Relaxed crystal structures

Tb11Rh4Cd9 (Cmmm), relaxed in r2SCAN:
{"group": "Cmmm", "cell": {"a": 14.433, "b": 21.665, "c": 3.654}, "sites": [["Tb", "2a", 0, 0, 0], ["Tb", "4g", 0.3056, 0, 0], ["Tb", "4i", 0, 0.1623, 0], ["Tb", "4i", 0, 0.3704, 0], ["Tb", "8p", 0.2495, 0.1676, 0], ["Rh", "8q", 0.1473, 0.401, 0.5], ["Cd", "2c", 0.5, 0, 0.5], ["Cd", "8q", 0.1052, 0.2606, 0.5], ["Cd", "8q", 0.1431, 0.072, 0.5]]}

Rh2Cd5 (Pbam), relaxed in r2SCAN:
{"group": "Pbam", "cell": {"a": 5.663, "b": 10.686, "c": 4.368}, "sites": [["Rh", "4g", 0.1419, 0.1444, 0], ["Cd", "2b", 0, 0, 0.5], ["Cd", "4g", 0.1637, 0.4024, 0], ["Cd", "4h", 0.1041, 0.7244, 0.5]]}

Tb3Pt2Cd3 (P-62m), relaxed in r2SCAN:
{"group": "P-62m", "cell": {"a": 7.619, "c": 3.667}, "sites": [["Tb", "3f", 0.4226, 0, 0], ["Pt", "2d", "1/3", "2/3", 0.5], ["Cd", "3g", 0.7738, 0, 0.5]]}

Tb3Rh2Cd3 (P-62m), relaxed in r2SCAN:
{"group": "P-62m", "cell": {"a": 7.508, "c": 3.676}, "sites": [["Tb", "3f", 0.4249, 0, 0], ["Rh", "2d", "1/3", "2/3", 0.5], ["Cd", "3g", 0.7718, 0, 0.5]]}

SrRhCd (P21/c), relaxed in r2SCAN:
{"group": "P2_1/c", "cell": {"a": 6.52, "b": 5.881, "c": 8.181, "beta": 111.47}, "sites": [["Sr", "4e", 0.1756, 0.1045, 0.3732], ["Rh", "4e", 0.1851, 0.5973, 0.5345], ["Cd", "4e", 0.4114, 0.6092, 0.3041]]}

SrRhCd (Pnma), relaxed in r2SCAN:
{"group": "Pnma", "cell": {"a": 7.539, "b": 4.401, "c": 8.491}, "sites": [["Sr", "4c", 0.0245, 0.25, 0.6782], ["Rh", "4c", 0.2785, 0.25, 0.3745], ["Cd", "4c", 0.1446, 0.25, 0.0633]]}

KRhCd3 (Imma), relaxed in r2SCAN:
{"group": "Imma", "cell": {"a": 7.184, "b": 10.315, "c": 7.463}, "sites": [["K", "4e", 0, 0.25, 0.4204], ["Rh", "4a", 0, 0, 0], ["Cd", "4e", 0, 0.25, 0.9385], ["Cd", "8g", 0.25, 0.5333, 0.25]]}

KRhCd3 (Cmmm), relaxed in r2SCAN:
{"group": "Cmmm", "cell": {"a": 4.497, "b": 13.115, "c": 8.973}, "sites": [["K", "4j", 0, 0.1363, 0.5], ["Rh", "4i", 0, 0.1789, 0], ["Cd", "4k", 0, 0, 0.1628], ["Cd", "8n", 0, 0.3534, 0.1729]]}

NaRhCd3 (Cmmm), relaxed in r2SCAN:
{"group": "Cmmm", "cell": {"a": 4.375, "b": 13.107, "c": 8.103}, "sites": [["Na", "4j", 0, 0.1427, 0.5], ["Rh", "4i", 0, 0.1767, 0], ["Cd", "4k", 0, 0, 0.1811], ["Cd", "8n", 0, 0.3462, 0.2024]]}
